Relaxed structures: P-3m1 HfSe2(0001) on P-62m CaAgAs(10-10)

8 cells of HfSe2(0001) on 3 of CaAgAs(10-10), with [11-20] along [1-210]; the film is strained by −1.7% and −4.4% in the plane and +2.4% along its normal. The learned potential PET-MAD placed the film on the substrate, for up to three pairs of terminations. DFT then relaxed up to 6 Å on each side of the interface, with the rest of the substrate held and the rest of the film rigid, and the same atoms of each slab alone.

The interface (36 Ag, 36 As, 36 Ca, 32 Hf and 64 Se atoms), relaxed in r2SCAN+rVV10:
204
Lattice="0 7.1804 0 -12.7925 0 0 0 0 61.44" pbc="T T F"
As -8.528 0.005 6.894
As -4.264 0.005 6.894
As 0.001 0.005 6.894
Ca -8.529 2.899 6.982
Ca -4.265 2.899 6.982
Ca -0.001 2.899 6.982
Ag -10.661 5.588 7.151
Ag -6.397 5.588 7.151
Ag -2.132 5.588 7.151
Ag -10.665 0.902 8.443
Ag -6.401 0.902 8.443
Ag -2.137 0.902 8.443
As -10.66 3.571 8.896
As -6.396 3.571 8.896
As -2.132 3.571 8.896
Ca -8.529 5.732 9.495
Ca -4.265 5.732 9.495
Ca -0.001 5.732 9.495
Ca -8.529 2.072 10.539
Ca -4.265 2.072 10.539
Ca -0.001 2.072 10.539
As -10.661 7.178 11.06
As -6.397 7.178 11.06
As -2.133 7.178 11.06
Ag -10.66 4.486 11.548
Ag -6.396 4.486 11.548
Ag -2.132 4.486 11.548
Ag -10.66 1.798 13.1
Ag -6.396 1.798 13.1
Ag -2.132 1.798 13.1
As -8.528 3.59 13.1
As -4.264 3.59 13.1
As 0 3.59 13.1
Ca -8.528 6.562 13.1
Ca -4.264 6.562 13.1
Ca 0 6.562 13.1
Ag -10.66 4.486 14.651
Ag -6.396 4.486 14.651
Ag -2.132 4.486 14.651
As -10.66 0 15.172
As -6.396 0 15.172
As -2.132 0 15.172
Ca -8.528 2.104 15.673
Ca -4.264 2.104 15.673
Ca 0 2.104 15.673
Ca -8.528 5.695 16.745
Ca -4.264 5.695 16.745
Ca 0 5.695 16.745
As -10.66 3.59 17.245
As -6.396 3.59 17.245
As -2.132 3.59 17.245
Ag -10.66 0.896 17.766
Ag -6.396 0.896 17.766
Ag -2.132 0.896 17.766
As -8.528 0 19.318
As -4.264 0 19.318
As 0 0 19.318
Ca -8.528 2.971 19.318
Ca -4.264 2.971 19.318
Ca 0 2.971 19.318
Ag -10.66 5.388 19.318
Ag -6.396 5.388 19.318
Ag -2.132 5.388 19.318
Ag -10.66 0.896 20.87
Ag -6.396 0.896 20.87
Ag -2.132 0.896 20.87
As -10.66 3.59 21.391
As -6.396 3.59 21.391
As -2.132 3.59 21.391
Ca -8.528 5.695 21.891
Ca -4.264 5.695 21.891
Ca 0 5.695 21.891
Ca -8.528 2.104 22.963
Ca -4.264 2.104 22.963
Ca 0 2.104 22.963
As -10.66 0 23.463
As -6.396 0 23.463
As -2.132 0 23.463
Ag -10.66 4.486 23.985
Ag -6.396 4.486 23.985
Ag -2.132 4.486 23.985
As -8.534 3.609 25.44
As -4.262 3.615 25.434
Ag -10.667 1.794 25.532
Ag -6.397 1.797 25.533
Ag -2.123 1.792 25.538
As -12.788 3.606 25.466
Ca -12.79 6.574 25.576
Ca -8.534 6.573 25.596
Ca -4.259 6.575 25.598
Ag -10.649 4.545 27.006
Ag -6.4 4.547 26.985
Ag -2.136 4.545 26.992
As -10.661 7.172 27.649
As -6.395 7.161 27.668
As -2.132 7.177 27.665
Ca -8.547 2.238 28.025
Ca -4.245 2.25 28.017
Ca -12.788 2.204 28.059
As -6.399 3.707 29.425
Ca -12.785 5.644 29.353
As -10.663 3.694 29.474
As -2.12 3.701 29.462
Ca -8.537 5.639 29.624
Ca -4.256 5.647 29.625
Ag -6.374 1.152 29.944
Ag -10.636 1.149 30.05
Ag -2.17 1.172 30.07
Se -9.438 0.101 32.322
Se -12.669 1.872 32.327
Se -3.104 0.058 32.361
Se -9.432 3.67 32.403
Se -3.094 3.681 32.437
Se -12.688 5.46 32.362
Se -6.248 5.485 32.422
Se -6.262 1.875 32.465
Hf -11.616 0.086 33.976
Hf -8.382 1.903 34.047
Hf -1.997 1.889 34.001
Hf -11.552 3.661 33.973
Hf -8.381 5.447 34.019
Hf -2.005 5.439 34.039
Hf -5.227 0.089 34.11
Hf -5.165 3.684 34.07
Se -0.921 0.084 35.593
Se -10.532 1.858 35.587
Se -4.087 1.871 35.645
Se -7.307 3.683 35.643
Se -0.886 3.659 35.584
Se -10.531 5.481 35.571
Se -7.354 0.075 35.656
Se -4.102 5.486 35.665
Se -9.432 0.08 38.672
Se -3.036 0.08 38.672
Se -12.63 1.875 38.672
Se -6.234 1.875 38.672
Se -9.432 3.671 38.672
Se -3.036 3.671 38.672
Se -12.63 5.466 38.672
Se -6.234 5.466 38.672
Hf -11.546 0.082 40.275
Hf -5.15 0.082 40.275
Hf -8.348 1.877 40.275
Hf -1.952 1.877 40.275
Hf -11.546 3.672 40.275
Hf -5.15 3.672 40.275
Hf -8.348 5.467 40.275
Hf -1.952 5.467 40.275
Se -7.271 0.083 41.879
Se -0.875 0.083 41.879
Se -10.469 1.878 41.879
Se -4.073 1.878 41.879
Se -7.271 3.673 41.879
Se -0.875 3.673 41.879
Se -10.469 5.468 41.879
Se -4.073 5.468 41.879
Se -9.432 0.08 45.013
Se -3.036 0.08 45.013
Se -12.63 1.875 45.013
Se -6.234 1.875 45.013
Se -9.432 3.671 45.013
Se -3.036 3.671 45.013
Se -12.63 5.466 45.013
Se -6.234 5.466 45.013
Hf -11.546 0.082 46.616
Hf -5.15 0.082 46.616
Hf -8.348 1.877 46.616
Hf -1.952 1.877 46.616
Hf -11.546 3.672 46.616
Hf -5.15 3.672 46.616
Hf -8.348 5.467 46.616
Hf -1.952 5.467 46.616
Se -7.271 0.083 48.219
Se -0.875 0.083 48.219
Se -10.469 1.878 48.219
Se -4.073 1.878 48.219
Se -7.271 3.673 48.219
Se -0.875 3.673 48.219
Se -10.469 5.468 48.219
Se -4.073 5.468 48.219
Se -9.403 0.085 51.384
Se -3.007 0.085 51.384
Se -12.601 1.88 51.384
Se -6.205 1.88 51.384
Se -9.403 3.675 51.384
Se -3.007 3.675 51.384
Se -12.601 5.471 51.384
Se -6.205 5.471 51.384
Hf -11.518 0.079 52.985
Hf -5.121 0.079 52.985
Hf -8.319 1.874 52.985
Hf -1.923 1.874 52.985
Hf -11.518 3.669 52.985
Hf -5.121 3.669 52.985
Hf -8.319 5.464 52.985
Hf -1.923 5.464 52.985
Se -7.237 0.086 54.586
Se -0.841 0.086 54.586
Se -10.435 1.881 54.586
Se -4.039 1.881 54.586
Se -7.237 3.676 54.586
Se -0.841 3.676 54.586
Se -10.435 5.471 54.586
Se -4.039 5.471 54.586

The strained slab of P-3m1 HfSe2(0001) alone (32 Hf and 64 Se atoms), relaxed in r2SCAN+rVV10:
96
Lattice="0 7.1804 0 -12.7925 0 0 0 0 35.84" pbc="T T F"
Se -9.445 0.097 6.796
Se -3.049 0.097 6.796
Se -12.643 1.892 6.796
Se -6.247 1.892 6.796
Se -9.445 3.687 6.796
Se -3.049 3.687 6.796
Se -12.644 5.483 6.796
Se -6.247 5.482 6.796
Hf -11.563 0.098 8.402
Hf -5.167 0.097 8.403
Hf -8.366 1.893 8.402
Hf -1.969 1.892 8.403
Hf -11.564 3.688 8.402
Hf -5.167 3.687 8.403
Hf -8.365 5.482 8.402
Hf -1.969 5.483 8.403
Se -7.287 0.097 10.009
Se -0.89 0.097 10.009
Se -10.485 1.892 10.009
Se -4.088 1.892 10.009
Se -7.286 3.687 10.009
Se -0.89 3.687 10.009
Se -10.485 5.482 10.009
Se -4.088 5.482 10.009
Se -9.401 0.092 13.15
Se -3.005 0.092 13.15
Se -12.599 1.887 13.15
Se -6.203 1.887 13.15
Se -9.401 3.683 13.15
Se -3.005 3.683 13.15
Se -12.599 5.478 13.15
Se -6.203 5.478 13.15
Hf -11.515 0.094 14.753
Hf -5.119 0.094 14.753
Hf -8.317 1.889 14.753
Hf -1.921 1.889 14.753
Hf -11.515 3.684 14.753
Hf -5.119 3.684 14.753
Hf -8.317 5.479 14.753
Hf -1.921 5.479 14.753
Se -7.24 0.095 16.356
Se -0.844 0.095 16.356
Se -10.438 1.89 16.356
Se -4.042 1.89 16.356
Se -7.24 3.685 16.356
Se -0.844 3.685 16.356
Se -10.438 5.48 16.356
Se -4.042 5.48 16.356
Se -9.401 0.092 19.49
Se -3.005 0.092 19.49
Se -12.599 1.887 19.49
Se -6.203 1.887 19.49
Se -9.401 3.683 19.49
Se -3.005 3.683 19.49
Se -12.599 5.478 19.49
Se -6.203 5.478 19.49
Hf -11.515 0.094 21.093
Hf -5.119 0.094 21.093
Hf -8.317 1.889 21.093
Hf -1.921 1.889 21.093
Hf -11.515 3.684 21.093
Hf -5.119 3.684 21.093
Hf -8.317 5.479 21.093
Hf -1.921 5.479 21.093
Se -7.24 0.095 22.697
Se -0.844 0.095 22.697
Se -10.438 1.89 22.697
Se -4.042 1.89 22.697
Se -7.24 3.685 22.697
Se -0.844 3.685 22.697
Se -10.438 5.48 22.697
Se -4.042 5.48 22.697
Se -9.372 0.097 25.861
Se -2.976 0.097 25.861
Se -12.57 1.892 25.861
Se -6.174 1.892 25.861
Se -9.372 3.688 25.861
Se -2.976 3.688 25.861
Se -12.57 5.483 25.861
Se -6.174 5.483 25.861
Hf -11.486 0.091 27.462
Hf -5.09 0.091 27.462
Hf -8.288 1.886 27.462
Hf -1.892 1.886 27.462
Hf -11.486 3.681 27.462
Hf -5.09 3.681 27.462
Hf -8.288 5.476 27.462
Hf -1.892 5.476 27.462
Se -7.206 0.098 29.063
Se -0.81 0.098 29.063
Se -10.404 1.893 29.063
Se -4.008 1.893 29.063
Se -7.206 3.688 29.063
Se -0.81 3.688 29.063
Se -10.404 5.483 29.063
Se -4.008 5.483 29.063

The interface (36 Ag, 36 As, 36 Ca, 32 Hf and 64 Se atoms), relaxed in r2SCAN+rVV10:
204
Lattice="0 7.1804 0 -12.7925 0 0 0 0 61.44" pbc="T T F"
Ag -10.664 1.228 6.817
Ag -6.4 1.228 6.817
Ag -2.136 1.228 6.817
As -10.658 3.754 7.045
As -6.394 3.754 7.045
As -2.13 3.754 7.045
Ca -12.79 5.638 7.413
Ca -8.526 5.638 7.413
Ca -4.262 5.638 7.413
Ca -8.531 2.271 8.643
Ca -4.267 2.271 8.643
Ca -0.003 2.271 8.643
As -10.661 7.157 9.088
As -6.397 7.157 9.088
As -2.133 7.157 9.088
Ag -10.664 4.495 9.64
Ag -6.4 4.495 9.64
Ag -2.136 4.495 9.64
Ca -8.529 6.577 11.146
Ca -4.265 6.577 11.146
Ca -0.001 6.577 11.146
Ag -10.659 1.818 11.166
Ag -6.395 1.818 11.166
Ag -2.131 1.818 11.166
As -8.529 3.613 11.222
As -4.265 3.613 11.222
As -0.001 3.613 11.222
Ag -10.66 4.486 12.696
Ag -6.396 4.486 12.696
Ag -2.132 4.486 12.696
As -10.66 0 13.217
As -6.396 0 13.217
As -2.132 0 13.217
Ca -8.528 2.104 13.718
Ca -4.264 2.104 13.718
Ca 0 2.104 13.718
Ca -8.528 5.695 14.789
Ca -4.264 5.695 14.789
Ca 0 5.695 14.789
As -10.66 3.59 15.29
As -6.396 3.59 15.29
As -2.132 3.59 15.29
Ag -10.66 0.896 15.811
Ag -6.396 0.896 15.811
Ag -2.132 0.896 15.811
As -8.528 0 17.363
As -4.264 0 17.363
As 0 0 17.363
Ca -8.528 2.971 17.363
Ca -4.264 2.971 17.363
Ca 0 2.971 17.363
Ag -10.66 5.388 17.363
Ag -6.396 5.388 17.363
Ag -2.132 5.388 17.363
Ag -10.66 0.896 18.915
Ag -6.396 0.896 18.915
Ag -2.132 0.896 18.915
As -10.66 3.59 19.436
As -6.396 3.59 19.436
As -2.132 3.59 19.436
Ca -8.528 5.695 19.936
Ca -4.264 5.695 19.936
Ca 0 5.695 19.936
Ca -8.528 2.104 21.008
Ca -4.264 2.104 21.008
Ca 0 2.104 21.008
As -10.66 0 21.508
As -6.396 0 21.508
As -2.132 0 21.508
Ag -10.66 4.486 22.029
Ag -6.396 4.486 22.029
Ag -2.132 4.486 22.029
Ag -10.66 1.798 23.581
Ag -6.396 1.798 23.581
Ag -2.132 1.798 23.581
As -8.528 3.59 23.581
As -4.264 3.59 23.581
As 0 3.59 23.581
Ca -8.528 6.562 23.581
Ca -4.264 6.562 23.581
Ca 0 6.562 23.581
Ag -10.66 4.486 25.133
Ag -6.396 4.486 25.133
Ag -2.132 4.486 25.133
As -10.662 0.006 25.592
As -6.396 0.011 25.58
As -2.129 0.005 25.586
Ca -8.526 2.083 26.214
Ca -4.266 2.084 26.211
Ca -0.001 2.08 26.17
Ca -8.515 5.682 27.155
Ca -4.274 5.679 27.152
Ca -0.003 5.687 27.165
As -10.638 3.601 27.825
As -2.158 3.597 27.821
As -6.393 3.608 27.85
Ag -6.392 0.972 28.142
Ag -10.657 0.929 28.165
Ag -2.141 0.931 28.157
As -4.287 0.139 29.525
As -8.495 0.151 29.531
Ag -6.394 5.656 29.541
As -0.01 0.099 29.578
Ag -10.615 5.642 29.582
Ag -2.178 5.631 29.58
Ca -0.004 2.961 29.731
Ca -8.514 2.979 30.035
Ca -4.282 2.965 30.065
Se -6.408 3.06 32.329
Se -9.655 4.872 32.413
Se -3.13 4.87 32.406
Se -6.401 6.655 32.395
Se -9.664 1.28 32.471
Se -3.132 1.276 32.464
Se -12.783 3.075 32.577
Se -12.765 6.675 32.588
Hf -5.3 1.247 34.016
Hf -5.314 4.892 34.002
Hf -8.493 6.664 34.049
Hf -8.567 3.061 34.063
Hf -2.079 6.673 34.115
Hf -11.711 1.256 34.21
Hf -2.145 3.072 34.164
Hf -11.721 4.898 34.188
Se -7.422 1.289 35.615
Se -4.317 3.077 35.637
Se -7.427 4.854 35.611
Se -4.271 6.649 35.638
Se -1.074 4.861 35.749
Se -10.56 6.655 35.734
Se -1.071 1.288 35.756
Se -10.607 3.087 35.75
Se -9.564 1.276 38.754
Se -3.168 1.276 38.754
Se -12.762 3.072 38.754
Se -6.366 3.072 38.754
Se -9.564 4.867 38.754
Se -3.168 4.867 38.754
Se -12.762 6.662 38.754
Se -6.366 6.662 38.754
Hf -11.678 1.278 40.357
Hf -5.282 1.278 40.357
Hf -8.48 3.073 40.357
Hf -2.084 3.073 40.357
Hf -11.678 4.868 40.357
Hf -5.282 4.868 40.357
Hf -8.48 6.663 40.357
Hf -2.084 6.663 40.357
Se -7.403 1.279 41.96
Se -1.006 1.279 41.96
Se -10.601 3.074 41.96
Se -4.205 3.074 41.96
Se -7.403 4.869 41.96
Se -1.006 4.869 41.96
Se -10.601 6.664 41.96
Se -4.205 6.664 41.96
Se -9.564 1.276 45.094
Se -3.168 1.276 45.094
Se -12.762 3.072 45.094
Se -6.366 3.072 45.094
Se -9.564 4.867 45.094
Se -3.168 4.867 45.094
Se -12.762 6.662 45.094
Se -6.366 6.662 45.094
Hf -11.678 1.278 46.697
Hf -5.282 1.278 46.697
Hf -8.48 3.073 46.697
Hf -2.084 3.073 46.697
Hf -11.678 4.868 46.697
Hf -5.282 4.868 46.697
Hf -8.48 6.663 46.697
Hf -2.084 6.663 46.697
Se -7.403 1.279 48.301
Se -1.006 1.279 48.301
Se -10.601 3.074 48.301
Se -4.205 3.074 48.301
Se -7.403 4.869 48.301
Se -1.006 4.869 48.301
Se -10.601 6.664 48.301
Se -4.205 6.664 48.301
Se -9.534 1.282 51.465
Se -3.138 1.282 51.465
Se -12.733 3.076 51.465
Se -6.336 3.076 51.465
Se -9.534 4.872 51.465
Se -3.138 4.872 51.465
Se -12.733 6.667 51.465
Se -6.336 6.667 51.465
Hf -11.649 1.275 53.066
Hf -5.253 1.275 53.066
Hf -8.451 3.07 53.066
Hf -2.055 3.07 53.066
Hf -11.649 4.865 53.066
Hf -5.253 4.865 53.066
Hf -8.451 6.66 53.066
Hf -2.055 6.66 53.066
Se -7.369 1.282 54.667
Se -0.973 1.282 54.667
Se -10.567 3.077 54.667
Se -4.171 3.077 54.667
Se -7.369 4.872 54.667
Se -0.973 4.872 54.667
Se -10.567 6.667 54.667
Se -4.171 6.667 54.667

The interface (36 Ag, 36 As, 36 Ca, 32 Hf and 64 Se atoms), relaxed in r2SCAN+rVV10:
204
Lattice="0 7.1804 0 -12.7925 0 0 0 0 61.44" pbc="T T F"
Ca -8.53 1.94 6.527
Ca -4.266 1.94 6.527
Ca -0.002 1.94 6.527
As -10.662 0.12 6.917
As -6.398 0.12 6.917
As -2.134 0.12 6.917
Ag -10.664 4.766 7.656
Ag -6.4 4.766 7.656
Ag -2.136 4.766 7.656
As -8.53 3.612 8.946
As -4.266 3.612 8.946
As -0.002 3.612 8.946
Ag -10.661 1.835 9.023
Ag -6.397 1.835 9.023
Ag -2.133 1.835 9.023
Ca -8.53 6.623 8.95
Ca -4.266 6.623 8.95
Ca -0.002 6.623 8.95
Ag -10.661 4.492 10.566
Ag -6.396 4.492 10.566
Ag -2.132 4.492 10.566
As -10.662 0.01 11.086
As -6.398 0.01 11.086
As -2.133 0.01 11.086
Ca -8.528 2.104 11.554
Ca -4.264 2.104 11.554
Ca 0 2.104 11.554
Ca -8.528 5.695 12.625
Ca -4.264 5.695 12.625
Ca 0 5.695 12.625
As -10.66 3.59 13.126
As -6.396 3.59 13.126
As -2.132 3.59 13.126
Ag -10.66 0.896 13.647
Ag -6.396 0.896 13.647
Ag -2.132 0.896 13.647
As -8.528 0 15.199
As -4.264 0 15.199
As 0 0 15.199
Ca -8.528 2.971 15.199
Ca -4.264 2.971 15.199
Ca 0 2.971 15.199
Ag -10.66 5.388 15.199
Ag -6.396 5.388 15.199
Ag -2.132 5.388 15.199
Ag -10.66 0.896 16.75
Ag -6.396 0.896 16.75
Ag -2.132 0.896 16.75
As -10.66 3.59 17.271
As -6.396 3.59 17.271
As -2.132 3.59 17.271
Ca -8.528 5.695 17.772
Ca -4.264 5.695 17.772
Ca 0 5.695 17.772
Ca -8.528 2.104 18.844
Ca -4.264 2.104 18.844
Ca 0 2.104 18.844
As -10.66 0 19.344
As -6.396 0 19.344
As -2.132 0 19.344
Ag -10.66 4.486 19.865
Ag -6.396 4.486 19.865
Ag -2.132 4.486 19.865
Ag -10.66 1.798 21.417
Ag -6.396 1.798 21.417
Ag -2.132 1.798 21.417
As -8.528 3.59 21.417
As -4.264 3.59 21.417
As 0 3.59 21.417
Ca -8.528 6.562 21.417
Ca -4.264 6.562 21.417
Ca 0 6.562 21.417
Ag -10.66 4.486 22.969
Ag -6.396 4.486 22.969
Ag -2.132 4.486 22.969
As -10.66 0 23.49
As -6.396 0 23.49
As -2.132 0 23.49
Ca -8.528 2.104 23.99
Ca -4.264 2.104 23.99
Ca 0 2.104 23.99
Ca -8.517 5.688 25.086
Ca -4.275 5.688 25.088
Ca -0.002 5.681 25.062
As -10.654 3.59 25.528
As -2.14 3.591 25.532
As -6.396 3.592 25.551
Ag -10.641 0.871 26.042
Ag -2.156 0.871 26.044
Ag -6.394 0.861 26.065
As 0 0.025 27.622
Ca -0.002 3.005 27.626
Ag -10.64 5.429 27.606
Ag -2.159 5.423 27.625
Ca -8.519 3.009 27.666
Ca -4.277 3.01 27.68
Ag -6.394 5.412 27.727
As -8.53 7.136 27.74
As -4.266 7.133 27.744
Ag -10.644 1.143 28.971
Ag -6.397 1.077 28.996
Ag -2.152 1.137 28.97
As -6.412 3.593 29.644
As -10.691 3.681 29.584
As -2.093 3.671 29.599
Ca -12.789 5.572 30.072
Ca -8.531 5.4 30.446
Ca -4.276 5.365 30.492
Se -6.409 1.795 32.75
Se -9.632 7.169 32.73
Se -3.206 7.173 32.735
Se -0.011 1.781 32.764
Se -9.62 3.573 32.79
Se -3.221 3.575 32.796
Se -6.427 5.389 32.758
Se -0.044 5.352 32.866
Hf -11.751 0.008 34.425
Hf -5.364 0.021 34.404
Hf -8.502 1.791 34.377
Hf -2.129 1.795 34.388
Hf -11.71 3.542 34.429
Hf -5.344 3.559 34.408
Hf -8.561 5.363 34.423
Hf -2.194 5.364 34.455
Se -10.631 1.764 36.002
Se -4.263 1.777 35.997
Se -7.457 3.58 36
Se -1.07 3.571 36.003
Se -10.668 5.379 36.006
Se -4.311 5.39 36.005
Se -7.477 7.17 36
Se -1.087 7.174 36.004
Se -6.41 1.779 39.03
Se -0.013 1.779 39.03
Se -9.608 3.574 39.03
Se -3.212 3.574 39.03
Se -6.41 5.37 39.03
Se -0.013 5.37 39.03
Se -9.608 7.165 39.03
Se -3.212 7.165 39.03
Hf -8.524 1.781 40.633
Hf -2.128 1.781 40.633
Hf -11.722 3.576 40.633
Hf -5.326 3.576 40.633
Hf -8.524 5.371 40.633
Hf -2.128 5.371 40.633
Hf -11.722 7.166 40.633
Hf -5.326 7.166 40.633
Se -10.645 1.782 42.237
Se -4.248 1.782 42.237
Se -7.446 3.577 42.237
Se -1.05 3.577 42.237
Se -10.645 5.372 42.237
Se -4.248 5.372 42.237
Se -7.446 7.167 42.237
Se -1.05 7.167 42.237
Se -6.41 1.779 45.37
Se -0.013 1.779 45.37
Se -9.608 3.574 45.37
Se -3.212 3.574 45.37
Se -6.41 5.37 45.37
Se -0.013 5.37 45.37
Se -9.608 7.165 45.37
Se -3.212 7.165 45.37
Hf -8.524 1.781 46.974
Hf -2.128 1.781 46.974
Hf -11.722 3.576 46.974
Hf -5.326 3.576 46.974
Hf -8.524 5.371 46.974
Hf -2.128 5.371 46.974
Hf -11.722 7.166 46.974
Hf -5.326 7.166 46.974
Se -10.645 1.782 48.577
Se -4.248 1.782 48.577
Se -7.446 3.577 48.577
Se -1.05 3.577 48.577
Se -10.645 5.372 48.577
Se -4.248 5.372 48.577
Se -7.446 7.167 48.577
Se -1.05 7.167 48.577
Se -12.776 1.784 51.742
Se -6.38 1.784 51.742
Se -9.578 3.579 51.742
Se -3.182 3.579 51.742
Se -12.776 5.374 51.742
Se -6.38 5.374 51.742
Se -9.578 7.17 51.742
Se -3.182 7.17 51.742
Hf -8.495 1.778 53.343
Hf -2.099 1.778 53.343
Hf -11.693 3.573 53.343
Hf -5.297 3.573 53.343
Hf -8.495 5.368 53.343
Hf -2.099 5.368 53.343
Hf -11.693 7.163 53.343
Hf -5.297 7.163 53.343
Se -10.611 1.785 54.944
Se -4.214 1.785 54.944
Se -7.412 3.58 54.944
Se -1.016 3.58 54.944
Se -10.611 5.375 54.944
Se -4.214 5.375 54.944
Se -7.412 7.17 54.944
Se -1.016 7.17 54.944
